Relaxed structures from a DFT study of interstitial C at the 1/2⟨111⟩ edge dislocation in Fe (Im-3m)

They can include metastable forms and reference structures, such as a clean host or a free molecule. Learned potentials proposed many of the starting structures, and made any amorphous part.

The host alone in the dipole's cell (Fe414, net moment 945.8 μB), relaxed in RPBE:
414
Lattice="28.8571 0 0 0.4601 24.302 -2.3368 0 0 7.0104" pbc="T T T"
Fe 19.912 14.885 -1.191
Fe 22.296 14.915 -1.151
Fe 17.532 15.002 -1.223
Fe 15.154 15.16 -1.226
Fe 0.606 15.337 -1.153
Fe 12.758 15.299 -1.212
Fe 3.03 15.437 -1.166
Fe 10.342 15.411 -1.198
Fe 5.468 15.49 -1.177
Fe 7.91 15.481 -1.188
Fe 18.277 19.121 -1.232
Fe 21.232 19.077 -1.162
Fe 15.594 19.26 -1.22
Fe 0.394 19.401 -1.163
Fe 13.025 19.377 -1.201
Fe 2.925 19.487 -1.174
Fe 5.448 19.534 -1.18
Fe 7.968 19.529 -1.183
Fe 10.491 19.472 -1.189
Fe 18.516 23.093 -1.181
Fe 21.159 23.057 -1.178
Fe 23.8 23.116 -1.177
Fe 15.877 23.205 -1.179
Fe 26.437 23.234 -1.18
Fe 13.246 23.339 -1.177
Fe 29.063 23.362 -1.181
Fe 2.821 23.474 -1.182
Fe 5.424 23.541 -1.181
Fe 8.023 23.536 -1.177
Fe 10.628 23.46 -1.176
Fe 24.673 15.055 -1.128
Fe 27.058 15.206 -1.136
Fe 24.072 19.164 -1.126
Fe 26.697 19.292 -1.144
Fe 2.915 5.142 -0.064
Fe 28.783 9.1 -0.054
Fe 2.311 9.251 -0.061
Fe 19.186 16.955 -0.124
Fe 16.872 17.125 -0.122
Fe 14.483 17.272 -0.074
Fe 16.358 0.844 -0.014
Fe 18.963 0.768 -0.012
Fe 21.562 0.764 -0.009
Fe 24.165 0.832 -0.008
Fe 26.78 0.944 -0.008
Fe 13.74 0.964 -0.013
Fe 0.549 1.071 -0.01
Fe 11.109 1.099 -0.01
Fe 3.186 1.189 -0.013
Fe 5.828 1.248 -0.012
Fe 8.47 1.211 -0.008
Fe 16.495 4.832 -0.001
Fe 19.018 4.776 -0.006
Fe 21.538 4.771 -0.01
Fe 24.061 4.819 -0.016
Fe 13.961 4.927 0.011
Fe 26.592 4.905 -0.027
Fe 0.289 5.014 -0.045
Fe 11.392 5.044 0.03
Fe 5.758 5.228 -0.026
Fe 8.711 5.183 0.043
Fe 19.075 8.824 -0.002
Fe 21.517 8.815 -0.012
Fe 16.643 8.893 0.009
Fe 23.955 8.868 -0.023
Fe 14.227 9.005 0.022
Fe 26.378 8.969 -0.037
Fe 11.831 9.144 0.037
Fe 9.452 9.302 0.034
Fe 4.689 9.391 -0.038
Fe 7.072 9.419 0.002
Fe 19.1 12.886 -0.017
Fe 21.509 12.868 -0.005
Fe 16.698 12.995 -0.025
Fe 23.915 12.954 0.004
Fe 14.305 13.138 -0.025
Fe 26.311 13.09 0.006
Fe 28.705 13.234 0.001
Fe 11.911 13.28 -0.021
Fe 2.25 13.361 -0.005
Fe 4.665 13.447 -0.009
Fe 9.506 13.398 -0.017
Fe 7.088 13.461 -0.014
Fe 28.562 17.346 0.03
Fe 2.163 17.444 0.007
Fe 12.044 17.389 -0.044
Fe 4.634 17.506 -0.006
Fe 7.11 17.518 -0.016
Fe 9.582 17.476 -0.026
Fe 17.557 21.141 -0.015
Fe 20.262 21.062 -0.01
Fe 22.978 21.101 -0.009
Fe 25.655 21.223 -0.005
Fe 14.897 21.279 -0.016
Fe 12.287 21.405 -0.013
Fe 28.28 21.35 -0.006
Fe 2.012 21.458 -0.011
Fe 4.582 21.529 -0.013
Fe 7.143 21.545 -0.011
Fe 9.708 21.499 -0.01
Fe 21.465 16.928 0.061
Fe 23.765 17.067 0.117
Fe 26.132 17.222 0.067
Fe 3.989 7.301 1.024
Fe 23.175 6.814 1.149
Fe 25.643 6.891 1.133
Fe 28.095 6.998 1.107
Fe 1.65 7.131 1.064
Fe 27.935 11.119 1.144
Fe 1.472 11.263 1.141
Fe 3.871 11.389 1.146
Fe 18.324 14.954 1.122
Fe 15.948 15.108 1.108
Fe 13.559 15.255 1.119
Fe 11.15 15.378 1.134
Fe 8.722 15.464 1.146
Fe 19.218 19.089 1.117
Fe 16.466 19.216 1.111
Fe 13.875 19.34 1.13
Fe 11.333 19.443 1.145
Fe 18.134 2.784 1.157
Fe 20.696 2.759 1.159
Fe 23.259 2.795 1.161
Fe 15.561 2.864 1.159
Fe 25.834 2.881 1.157
Fe 12.964 2.98 1.162
Fe 28.434 2.996 1.153
Fe 2.218 3.128 1.152
Fe 10.323 3.118 1.163
Fe 4.911 3.227 1.159
Fe 7.631 3.224 1.157
Fe 18.226 6.809 1.169
Fe 20.7 6.785 1.16
Fe 15.76 6.883 1.184
Fe 13.311 6.99 1.209
Fe 6.277 7.383 1.156
Fe 20.705 10.839 1.159
Fe 18.283 10.878 1.163
Fe 23.126 10.88 1.155
Fe 15.874 10.981 1.167
Fe 25.536 10.984 1.151
Fe 13.476 11.117 1.171
Fe 11.085 11.263 1.173
Fe 6.279 11.443 1.156
Fe 8.687 11.389 1.167
Fe 20.707 14.876 1.16
Fe 23.089 14.955 1.196
Fe 25.466 15.108 1.209
Fe 27.858 15.252 1.196
Fe 1.412 15.374 1.179
Fe 3.842 15.461 1.167
Fe 6.282 15.494 1.156
Fe 22.215 19.087 1.201
Fe 24.962 19.21 1.206
Fe 27.553 19.33 1.186
Fe 1.239 19.433 1.17
Fe 3.766 19.508 1.161
Fe 6.288 19.538 1.156
Fe 8.808 19.515 1.152
Fe 19.397 23.07 1.155
Fe 22.04 23.067 1.16
Fe 16.757 23.162 1.156
Fe 24.68 23.152 1.159
Fe 14.122 23.295 1.16
Fe 27.314 23.277 1.156
Fe 1.079 23.402 1.155
Fe 11.499 23.423 1.161
Fe 3.69 23.502 1.155
Fe 6.29 23.548 1.157
Fe 8.89 23.518 1.16
Fe 10.902 7.126 1.251
Fe 8.564 7.299 1.29
Fe 17.651 17.067 2.199
Fe 15.286 17.226 2.249
Fe 17.228 0.813 2.323
Fe 19.83 0.758 2.326
Fe 22.429 0.78 2.329
Fe 14.614 0.921 2.323
Fe 25.035 0.866 2.329
Fe 27.654 0.986 2.328
Fe 1.427 1.113 2.326
Fe 11.988 1.054 2.325
Fe 4.066 1.218 2.324
Fe 6.708 1.246 2.328
Fe 9.35 1.18 2.329
Fe 17.337 4.809 2.334
Fe 19.858 4.768 2.329
Fe 22.378 4.782 2.325
Fe 24.903 4.844 2.318
Fe 14.808 4.893 2.343
Fe 27.439 4.939 2.304
Fe 1.152 5.053 2.284
Fe 3.833 5.187 2.271
Fe 6.786 5.226 2.34
Fe 19.889 8.814 2.331
Fe 22.331 8.826 2.321
Fe 17.452 8.864 2.342
Fe 24.764 8.898 2.309
Fe 27.182 9.01 2.294
Fe 0.723 9.148 2.278
Fe 3.103 9.303 2.28
Fe 5.483 9.419 2.311
Fe 19.902 12.868 2.324
Fe 22.312 12.887 2.335
Fe 17.497 12.952 2.314
Fe 24.714 12.997 2.343
Fe 15.102 13.089 2.311
Fe 27.108 13.139 2.342
Fe 12.71 13.234 2.314
Fe 0.647 13.279 2.335
Fe 3.054 13.396 2.33
Fe 7.895 13.448 2.322
Fe 10.309 13.363 2.318
Fe 5.472 13.461 2.326
Fe 19.949 16.928 2.261
Fe 12.86 17.353 2.285
Fe 2.986 17.47 2.339
Fe 5.46 17.516 2.328
Fe 7.935 17.51 2.318
Fe 10.404 17.451 2.306
Fe 18.454 21.105 2.325
Fe 21.17 21.061 2.326
Fe 23.876 21.135 2.331
Fe 15.778 21.233 2.321
Fe 26.535 21.267 2.332
Fe 13.153 21.365 2.323
Fe 29.146 21.389 2.329
Fe 2.87 21.486 2.324
Fe 5.436 21.541 2.324
Fe 7.997 21.536 2.327
Fe 10.565 21.472 2.327
Fe 12.255 5.003 2.36
Fe 9.629 5.136 2.378
Fe 15.03 8.964 2.354
Fe 12.627 9.095 2.369
Fe 10.243 9.249 2.376
Fe 7.866 9.39 2.351
Fe 22.228 16.955 2.444
Fe 24.545 17.124 2.438
Fe 26.936 17.266 2.389
Fe 0.522 17.382 2.358
Fe 28.905 7.039 3.432
Fe 2.44 7.182 3.383
Fe 4.756 7.35 3.378
Fe 16.741 15.055 3.446
Fe 17.358 19.168 3.443
Fe 16.42 2.832 3.494
Fe 18.988 2.768 3.494
Fe 21.55 2.764 3.497
Fe 24.116 2.819 3.497
Fe 13.833 2.938 3.498
Fe 26.697 2.917 3.492
Fe 0.451 3.038 3.489
Fe 11.209 3.071 3.5
Fe 3.111 3.171 3.49
Fe 5.817 3.244 3.495
Fe 8.532 3.199 3.496
Fe 19.05 6.795 3.503
Fe 21.526 6.789 3.493
Fe 23.999 6.835 3.482
Fe 16.581 6.854 3.515
Fe 26.463 6.924 3.463
Fe 14.125 6.951 3.536
Fe 21.513 10.844 3.495
Fe 16.676 10.941 3.503
Fe 19.09 10.857 3.499
Fe 23.931 10.909 3.491
Fe 26.337 11.027 3.486
Fe 14.275 11.069 3.507
Fe 11.882 11.214 3.51
Fe 28.733 11.167 3.479
Fe 2.27 11.309 3.478
Fe 4.673 11.418 3.486
Fe 7.082 11.437 3.497
Fe 9.487 11.352 3.507
Fe 19.118 14.914 3.47
Fe 21.502 14.886 3.511
Fe 23.882 15.003 3.541
Fe 14.357 15.209 3.451
Fe 26.261 15.158 3.543
Fe 11.955 15.34 3.467
Fe 28.66 15.296 3.527
Fe 2.22 15.408 3.511
Fe 9.533 15.44 3.479
Fe 4.654 15.479 3.5
Fe 7.096 15.491 3.489
Fe 20.204 19.078 3.481
Fe 23.155 19.119 3.55
Fe 14.731 19.301 3.46
Fe 25.834 19.252 3.536
Fe 12.178 19.412 3.478
Fe 28.403 19.366 3.516
Fe 2.083 19.462 3.503
Fe 4.607 19.524 3.496
Fe 7.127 19.536 3.492
Fe 9.649 19.496 3.487
Fe 17.636 23.124 3.492
Fe 20.278 23.058 3.493
Fe 22.92 23.087 3.497
Fe 14.999 23.25 3.496
Fe 25.559 23.192 3.495
Fe 28.189 23.32 3.493
Fe 1.951 23.44 3.492
Fe 12.372 23.383 3.498
Fe 4.557 23.525 3.492
Fe 7.157 23.547 3.495
Fe 9.758 23.492 3.498
Fe 11.698 7.077 3.572
Fe 9.333 7.237 3.622
Fe 7.034 7.376 3.562
Fe 18.42 17.004 4.531
Fe 28.29 4.976 4.635
Fe 2.024 5.096 4.615
Fe 4.773 5.218 4.62
Fe 25.572 8.932 4.642
Fe 27.984 9.053 4.625
Fe 1.518 9.198 4.612
Fe 3.895 9.351 4.625
Fe 15.9 13.041 4.648
Fe 13.508 13.187 4.65
Fe 16.083 17.178 4.569
Fe 13.674 17.314 4.612
Fe 11.225 17.421 4.637
Fe 18.096 0.787 4.661
Fe 20.696 0.757 4.664
Fe 23.297 0.803 4.666
Fe 15.487 0.881 4.66
Fe 25.907 0.903 4.666
Fe 12.864 1.009 4.661
Fe 28.53 1.028 4.665
Fe 10.23 1.141 4.665
Fe 2.307 1.154 4.662
Fe 4.947 1.238 4.661
Fe 7.589 1.234 4.666
Fe 18.178 4.79 4.669
Fe 20.698 4.767 4.665
Fe 23.219 4.798 4.66
Fe 15.652 4.861 4.676
Fe 25.747 4.873 4.651
Fe 13.11 4.964 4.691
Fe 10.52 5.088 4.71
Fe 7.771 5.216 4.704
Fe 18.263 8.841 4.675
Fe 20.703 8.811 4.665
Fe 23.143 8.844 4.654
Fe 15.835 8.926 4.686
Fe 13.426 9.048 4.701
Fe 11.036 9.195 4.713
Fe 6.277 9.429 4.662
Fe 8.66 9.35 4.699
Fe 18.298 12.915 4.654
Fe 20.706 12.861 4.665
Fe 23.114 12.917 4.675
Fe 25.513 13.042 4.68
Fe 27.906 13.187 4.676
Fe 1.448 13.322 4.67
Fe 11.11 13.323 4.654
Fe 3.859 13.425 4.666
Fe 8.701 13.426 4.657
Fe 6.28 13.466 4.661
Fe 20.707 16.922 4.667
Fe 27.747 17.308 4.714
Fe 1.342 17.415 4.687
Fe 3.81 17.491 4.672
Fe 6.285 17.52 4.661
Fe 8.759 17.496 4.652
Fe 19.356 21.08 4.664
Fe 22.076 21.078 4.663
Fe 16.664 21.186 4.658
Fe 24.768 21.178 4.669
Fe 14.023 21.324 4.659
Fe 27.41 21.31 4.668
Fe 1.152 21.425 4.664
Fe 11.425 21.44 4.662
Fe 3.726 21.51 4.66
Fe 6.29 21.546 4.662
Fe 8.852 21.521 4.664
Fe 22.994 17.005 4.797
Fe 25.335 17.175 4.757
Fe 3.219 7.239 5.703
Fe 17.278 2.805 5.83
Fe 19.842 2.76 5.832
Fe 22.404 2.776 5.834
Fe 24.974 2.848 5.832
Fe 14.699 2.899 5.834
Fe 12.089 3.024 5.837
Fe 27.563 2.955 5.827
Fe 1.332 3.083 5.826
Fe 4.009 3.205 5.83
Fe 6.725 3.243 5.831
Fe 9.43 3.163 5.836
Fe 17.403 6.829 5.847
Fe 19.875 6.787 5.836
Fe 22.351 6.799 5.827
Fe 24.822 6.861 5.813
Fe 27.28 6.96 5.791
Fe 0.853 7.084 5.754
Fe 5.519 7.377 5.761
Fe 19.897 10.843 5.835
Fe 17.479 10.906 5.838
Fe 22.32 10.858 5.83
Fe 24.734 10.944 5.826
Fe 15.074 11.024 5.842
Fe 27.137 11.072 5.82
Fe 0.674 11.216 5.815
Fe 12.679 11.165 5.846
Fe 10.287 11.309 5.846
Fe 3.07 11.352 5.817
Fe 5.476 11.437 5.826
Fe 7.885 11.418 5.838
Fe 14.941 6.915 5.865
Fe 12.502 7.032 5.895
Fe 10.112 7.178 5.943
Fe 7.797 7.349 5.946

The defect in the dipole's cell (CFe414, net moment 944.6 μB), relaxed in RPBE with the first 228 atoms held:
415
Lattice="28.8571 0 0 0.4601 24.302 -2.3368 0 0 7.0104" pbc="T T T"
Fe 0.606 15.337 -1.153
Fe 3.03 15.437 -1.166
Fe 5.468 15.49 -1.177
Fe 7.91 15.481 -1.188
Fe 0.394 19.401 -1.163
Fe 2.925 19.487 -1.174
Fe 5.448 19.534 -1.18
Fe 7.968 19.529 -1.183
Fe 29.063 23.362 -1.181
Fe 2.821 23.474 -1.182
Fe 5.424 23.541 -1.181
Fe 8.023 23.536 -1.177
Fe 2.915 5.142 -0.064
Fe 28.783 9.1 -0.054
Fe 2.311 9.251 -0.061
Fe 26.78 0.944 -0.008
Fe 0.549 1.071 -0.01
Fe 11.109 1.099 -0.01
Fe 3.186 1.189 -0.013
Fe 5.828 1.248 -0.012
Fe 8.47 1.211 -0.008
Fe 16.495 4.833 -0.001
Fe 19.018 4.776 -0.006
Fe 21.538 4.771 -0.01
Fe 24.061 4.819 -0.016
Fe 13.961 4.927 0.011
Fe 26.592 4.905 -0.027
Fe 0.289 5.014 -0.045
Fe 11.392 5.044 0.03
Fe 5.758 5.228 -0.026
Fe 8.711 5.183 0.043
Fe 23.954 8.869 -0.023
Fe 14.227 9.005 0.023
Fe 26.378 8.969 -0.037
Fe 11.831 9.144 0.037
Fe 9.452 9.302 0.034
Fe 4.689 9.391 -0.038
Fe 7.072 9.419 0.002
Fe 28.705 13.234 0.001
Fe 2.25 13.361 -0.005
Fe 4.665 13.447 -0.009
Fe 9.506 13.398 -0.017
Fe 7.088 13.461 -0.014
Fe 2.163 17.444 0.007
Fe 4.634 17.507 -0.006
Fe 7.11 17.518 -0.016
Fe 28.28 21.35 -0.007
Fe 2.012 21.458 -0.012
Fe 4.582 21.529 -0.014
Fe 7.143 21.545 -0.011
Fe 3.989 7.301 1.024
Fe 23.175 6.814 1.149
Fe 25.643 6.891 1.134
Fe 28.095 6.998 1.107
Fe 1.65 7.131 1.064
Fe 27.935 11.119 1.145
Fe 1.472 11.263 1.141
Fe 3.871 11.389 1.146
Fe 8.722 15.464 1.146
Fe 23.259 2.795 1.161
Fe 25.834 2.881 1.157
Fe 12.964 2.98 1.162
Fe 28.434 2.996 1.153
Fe 2.218 3.128 1.152
Fe 10.323 3.118 1.163
Fe 4.911 3.227 1.159
Fe 7.631 3.224 1.157
Fe 18.226 6.809 1.169
Fe 20.7 6.785 1.16
Fe 15.76 6.883 1.184
Fe 13.311 6.99 1.209
Fe 6.277 7.383 1.156
Fe 11.085 11.263 1.173
Fe 6.279 11.443 1.156
Fe 8.687 11.389 1.167
Fe 1.412 15.374 1.179
Fe 3.842 15.461 1.167
Fe 6.282 15.494 1.156
Fe 1.239 19.433 1.169
Fe 3.766 19.508 1.161
Fe 6.288 19.538 1.156
Fe 8.808 19.515 1.152
Fe 1.079 23.402 1.155
Fe 3.69 23.502 1.155
Fe 6.29 23.548 1.157
Fe 8.89 23.518 1.16
Fe 10.902 7.126 1.251
Fe 8.564 7.299 1.29
Fe 27.654 0.986 2.328
Fe 1.427 1.114 2.326
Fe 4.066 1.218 2.324
Fe 6.708 1.246 2.328
Fe 9.35 1.18 2.329
Fe 17.337 4.809 2.334
Fe 19.858 4.768 2.329
Fe 22.378 4.782 2.325
Fe 24.903 4.844 2.318
Fe 14.808 4.893 2.343
Fe 27.439 4.939 2.305
Fe 1.152 5.053 2.284
Fe 3.833 5.187 2.271
Fe 6.786 5.226 2.34
Fe 22.33 8.826 2.321
Fe 24.764 8.898 2.31
Fe 27.182 9.01 2.294
Fe 0.723 9.148 2.278
Fe 3.103 9.303 2.28
Fe 5.483 9.419 2.311
Fe 0.647 13.279 2.336
Fe 3.054 13.396 2.331
Fe 7.895 13.448 2.322
Fe 5.472 13.461 2.327
Fe 2.986 17.47 2.34
Fe 5.46 17.516 2.328
Fe 7.935 17.51 2.319
Fe 29.146 21.389 2.329
Fe 2.87 21.486 2.324
Fe 5.436 21.541 2.324
Fe 7.997 21.536 2.327
Fe 12.255 5.003 2.36
Fe 9.629 5.136 2.378
Fe 15.03 8.964 2.354
Fe 12.627 9.095 2.37
Fe 10.243 9.249 2.376
Fe 7.866 9.39 2.351
Fe 0.522 17.382 2.358
Fe 28.905 7.039 3.431
Fe 2.44 7.182 3.382
Fe 4.756 7.35 3.377
Fe 24.116 2.819 3.496
Fe 13.833 2.939 3.498
Fe 26.697 2.917 3.492
Fe 0.451 3.039 3.488
Fe 11.209 3.071 3.5
Fe 3.111 3.171 3.49
Fe 5.817 3.244 3.495
Fe 8.532 3.199 3.496
Fe 19.05 6.795 3.502
Fe 21.525 6.789 3.493
Fe 23.999 6.835 3.481
Fe 16.581 6.854 3.515
Fe 26.463 6.924 3.462
Fe 14.125 6.951 3.536
Fe 26.337 11.027 3.485
Fe 28.733 11.167 3.479
Fe 2.27 11.309 3.478
Fe 4.673 11.418 3.485
Fe 7.082 11.437 3.497
Fe 9.487 11.352 3.507
Fe 28.659 15.296 3.527
Fe 2.22 15.408 3.512
Fe 4.654 15.479 3.5
Fe 7.096 15.491 3.49
Fe 2.083 19.462 3.503
Fe 4.607 19.524 3.496
Fe 7.127 19.537 3.492
Fe 28.189 23.32 3.493
Fe 1.951 23.44 3.492
Fe 4.557 23.525 3.493
Fe 7.157 23.547 3.496
Fe 9.758 23.492 3.498
Fe 11.698 7.077 3.571
Fe 9.333 7.237 3.621
Fe 7.034 7.377 3.561
Fe 28.29 4.976 4.635
Fe 2.024 5.096 4.615
Fe 4.773 5.219 4.62
Fe 25.572 8.932 4.641
Fe 27.984 9.053 4.625
Fe 1.518 9.198 4.612
Fe 3.895 9.351 4.624
Fe 25.907 0.903 4.666
Fe 28.53 1.028 4.664
Fe 10.23 1.141 4.664
Fe 2.307 1.154 4.661
Fe 4.947 1.239 4.66
Fe 7.589 1.234 4.666
Fe 18.177 4.79 4.668
Fe 20.698 4.767 4.664
Fe 23.219 4.798 4.66
Fe 15.652 4.861 4.676
Fe 25.747 4.873 4.651
Fe 13.11 4.964 4.69
Fe 10.52 5.088 4.71
Fe 7.771 5.216 4.704
Fe 23.143 8.844 4.654
Fe 13.426 9.048 4.701
Fe 11.036 9.196 4.713
Fe 6.278 9.429 4.661
Fe 8.66 9.35 4.698
Fe 27.906 13.187 4.677
Fe 1.448 13.322 4.671
Fe 3.859 13.425 4.666
Fe 8.701 13.426 4.658
Fe 6.28 13.466 4.662
Fe 1.342 17.415 4.688
Fe 3.81 17.491 4.672
Fe 6.285 17.52 4.662
Fe 8.759 17.496 4.652
Fe 1.152 21.425 4.664
Fe 3.726 21.51 4.661
Fe 6.29 21.546 4.662
Fe 8.852 21.521 4.665
Fe 3.219 7.24 5.703
Fe 24.974 2.848 5.832
Fe 12.089 3.024 5.836
Fe 27.563 2.955 5.827
Fe 1.332 3.083 5.825
Fe 4.009 3.205 5.829
Fe 6.725 3.243 5.831
Fe 9.43 3.163 5.835
Fe 17.403 6.829 5.847
Fe 19.875 6.787 5.836
Fe 22.351 6.799 5.826
Fe 24.822 6.861 5.813
Fe 27.28 6.96 5.791
Fe 0.853 7.084 5.754
Fe 5.519 7.377 5.761
Fe 27.137 11.072 5.82
Fe 0.674 11.216 5.814
Fe 10.287 11.309 5.845
Fe 3.07 11.352 5.816
Fe 5.476 11.437 5.826
Fe 7.885 11.418 5.837
Fe 14.941 6.915 5.864
Fe 12.502 7.032 5.894
Fe 10.112 7.178 5.942
Fe 7.797 7.349 5.946
Fe 19.915 14.868 -1.201
Fe 22.302 14.907 -1.153
Fe 17.53 14.999 -1.24
Fe 15.147 15.156 -1.232
Fe 12.751 15.298 -1.214
Fe 10.339 15.411 -1.199
Fe 18.252 19.135 -1.197
Fe 15.575 19.265 -1.224
Fe 13.013 19.381 -1.203
Fe 10.486 19.474 -1.19
Fe 18.52 23.099 -1.171
Fe 21.168 23.057 -1.17
Fe 23.808 23.121 -1.173
Fe 15.877 23.214 -1.171
Fe 26.442 23.238 -1.178
Fe 13.244 23.344 -1.174
Fe 10.627 23.462 -1.175
Fe 24.675 15.058 -1.128
Fe 27.06 15.207 -1.135
Fe 21.309 19.073 -1.129
Fe 24.102 19.172 -1.117
Fe 26.706 19.293 -1.141
Fe 19.182 16.946 -0.137
Fe 16.856 17.124 -0.145
Fe 14.467 17.272 -0.082
Fe 18.966 0.772 -0.008
Fe 21.565 0.767 -0.007
Fe 24.167 0.834 -0.007
Fe 16.359 0.851 -0.009
Fe 13.74 0.968 -0.01
Fe 19.075 8.819 -0.004
Fe 21.518 8.811 -0.014
Fe 16.642 8.889 0.008
Fe 21.517 12.849 -0.016
Fe 19.102 12.87 -0.024
Fe 16.696 12.984 -0.031
Fe 23.92 12.952 0.003
Fe 14.303 13.135 -0.029
Fe 26.312 13.092 0.006
Fe 11.909 13.279 -0.022
Fe 28.563 17.346 0.03
Fe 12.033 17.389 -0.047
Fe 9.578 17.476 -0.027
Fe 20.269 21.049 0.01
Fe 17.555 21.148 0.003
Fe 22.996 21.104 0.003
Fe 25.667 21.229 0.001
Fe 14.89 21.287 -0.013
Fe 12.282 21.41 -0.014
Fe 9.706 21.501 -0.01
Fe 21.461 16.915 0.07
Fe 23.762 17.074 0.116
Fe 26.133 17.224 0.066
Fe 20.714 14.845 1.146
Fe 18.327 14.926 1.101
Fe 15.941 15.099 1.097
Fe 13.551 15.254 1.116
Fe 11.145 15.377 1.133
Fe 16.423 19.218 1.105
Fe 13.856 19.344 1.127
Fe 11.325 19.446 1.143
Fe 18.134 2.785 1.159
Fe 20.697 2.76 1.16
Fe 15.561 2.867 1.161
Fe 20.707 10.829 1.155
Fe 18.283 10.868 1.16
Fe 23.129 10.877 1.153
Fe 15.873 10.975 1.165
Fe 25.538 10.984 1.15
Fe 13.476 11.115 1.17
Fe 23.096 14.953 1.195
Fe 25.469 15.11 1.209
Fe 27.859 15.253 1.196
Fe 19.203 19.088 1.151
Fe 22.265 19.085 1.223
Fe 24.983 19.215 1.211
Fe 27.559 19.33 1.188
Fe 19.402 23.075 1.163
Fe 22.05 23.077 1.161
Fe 16.755 23.17 1.166
Fe 24.687 23.158 1.161
Fe 14.12 23.301 1.162
Fe 27.317 23.279 1.157
Fe 11.497 23.426 1.162
Fe 17.583 16.997 2.145
Fe 19.961 16.836 2.245
Fe 15.251 17.225 2.242
Fe 17.229 0.815 2.327
Fe 19.833 0.761 2.329
Fe 22.432 0.784 2.329
Fe 14.614 0.926 2.327
Fe 25.038 0.868 2.329
Fe 11.987 1.056 2.327
Fe 19.889 8.809 2.33
Fe 17.451 8.86 2.341
Fe 19.906 12.846 2.317
Fe 17.496 12.94 2.307
Fe 22.316 12.88 2.331
Fe 24.717 12.997 2.342
Fe 15.099 13.084 2.306
Fe 27.109 13.14 2.342
Fe 12.707 13.233 2.312
Fe 10.307 13.362 2.318
Fe 12.841 17.354 2.282
Fe 10.397 17.452 2.305
Fe 18.45 21.127 2.347
Fe 21.201 21.079 2.33
Fe 23.897 21.144 2.338
Fe 15.766 21.245 2.326
Fe 26.544 21.271 2.336
Fe 13.146 21.372 2.323
Fe 10.563 21.475 2.326
Fe 22.227 16.954 2.446
Fe 24.549 17.129 2.436
Fe 26.939 17.267 2.389
C 18.855 18.203 2.964
Fe 16.73 15.039 3.438
Fe 14.348 15.205 3.446
Fe 17.286 19.181 3.443
Fe 16.421 2.835 3.496
Fe 18.989 2.77 3.496
Fe 21.551 2.766 3.498
Fe 19.09 10.846 3.496
Fe 21.515 10.837 3.491
Fe 16.675 10.935 3.5
Fe 23.933 10.908 3.489
Fe 14.274 11.067 3.505
Fe 11.881 11.213 3.51
Fe 19.117 14.881 3.462
Fe 21.508 14.872 3.505
Fe 23.885 15.005 3.541
Fe 26.262 15.159 3.543
Fe 11.948 15.339 3.465
Fe 9.53 15.439 3.479
Fe 20.422 19.122 3.532
Fe 14.709 19.306 3.458
Fe 25.849 19.255 3.541
Fe 12.167 19.416 3.476
Fe 28.408 19.366 3.517
Fe 9.644 19.498 3.487
Fe 17.638 23.137 3.503
Fe 20.287 23.066 3.501
Fe 22.929 23.092 3.5
Fe 25.565 23.197 3.497
Fe 14.998 23.258 3.501
Fe 12.371 23.386 3.499
Fe 23.213 19.125 3.557
Fe 18.413 17.004 4.512
Fe 18.297 12.9 4.65
Fe 15.898 13.035 4.643
Fe 13.505 13.185 4.647
Fe 16.06 17.173 4.558
Fe 13.656 17.314 4.608
Fe 11.216 17.422 4.636
Fe 18.099 0.792 4.664
Fe 20.699 0.761 4.666
Fe 23.299 0.807 4.667
Fe 15.487 0.887 4.664
Fe 12.864 1.012 4.664
Fe 18.263 8.836 4.674
Fe 20.703 8.806 4.663
Fe 15.834 8.924 4.686
Fe 20.708 12.848 4.658
Fe 23.118 12.912 4.672
Fe 25.514 13.043 4.68
Fe 11.109 13.322 4.653
Fe 20.716 16.893 4.686
Fe 27.749 17.307 4.714
Fe 19.393 21.089 4.689
Fe 22.107 21.081 4.675
Fe 16.666 21.199 4.669
Fe 24.787 21.187 4.677
Fe 14.018 21.331 4.66
Fe 27.416 21.312 4.671
Fe 11.421 21.445 4.662
Fe 22.995 17.014 4.797
Fe 25.338 17.178 4.756
Fe 17.278 2.807 5.832
Fe 19.843 2.762 5.833
Fe 22.405 2.778 5.835
Fe 14.698 2.901 5.835
Fe 19.899 10.832 5.83
Fe 17.478 10.898 5.835
Fe 22.323 10.85 5.826
Fe 24.736 10.944 5.825
Fe 15.073 11.02 5.84
Fe 12.679 11.164 5.845
